Relaxed structures: P-3m1 MgBr2(0001) on P63mc CdBr2(0001) [4H polytype]

1 cell of MgBr2(0001) on 1 of CdBr2(0001), with [1-210] along [11-20]; the film is strained by +4.3% and +4.3% in the plane and −2.8% along its normal. The learned potential PET-MAD placed the film on the substrate, for up to three pairs of terminations. DFT then relaxed up to 6 Å on each side of the interface, with the rest of the substrate held and the rest of the film rigid, and the same atoms of each slab alone.

The interface (14 Br, 4 Cd and 3 Mg atoms), relaxed in r2SCAN+rVV10:
21
Lattice="3.99 0 0 -1.995 3.4554 0 0 0 53.76" pbc="T T F"
Br 0 2.3 6.723
Cd 1.996 1.148 8.284
Br 1.995 3.451 9.845
Br 1.995 1.152 12.987
Cd 0 2.304 14.558
Br 0 0 16.128
Br 0 2.304 19.293
Cd 1.995 1.152 20.864
Br 0 0 22.435
Br 1.998 1.145 25.576
Cd 0.008 2.301 27.136
Br -1.987 3.45 28.69
Br 1.962 1.169 31.901
Mg 3.957 0.015 33.345
Br -0.033 2.321 34.781
Br 3.942 0.029 38.04
Mg -0.048 2.333 39.477
Br 1.947 1.181 40.915
Br 3.941 0.022 44.154
Mg -0.05 2.322 45.591
Br 1.945 1.174 47.037

The strained slab of P-3m1 MgBr2(0001) alone (6 Br and 3 Mg atoms), relaxed in r2SCAN+rVV10:
9
Lattice="3.99 0 0 -1.995 3.4554 0 0 0 28.8" pbc="T T F"
Br 1.95 1.175 6.822
Mg 3.941 0.025 8.267
Br -0.045 2.327 9.705
Br 3.942 0.029 12.982
Mg -0.048 2.333 14.419
Br 1.947 1.181 15.857
Br 3.941 0.022 19.096
Mg -0.05 2.322 20.533
Br 1.945 1.174 21.979
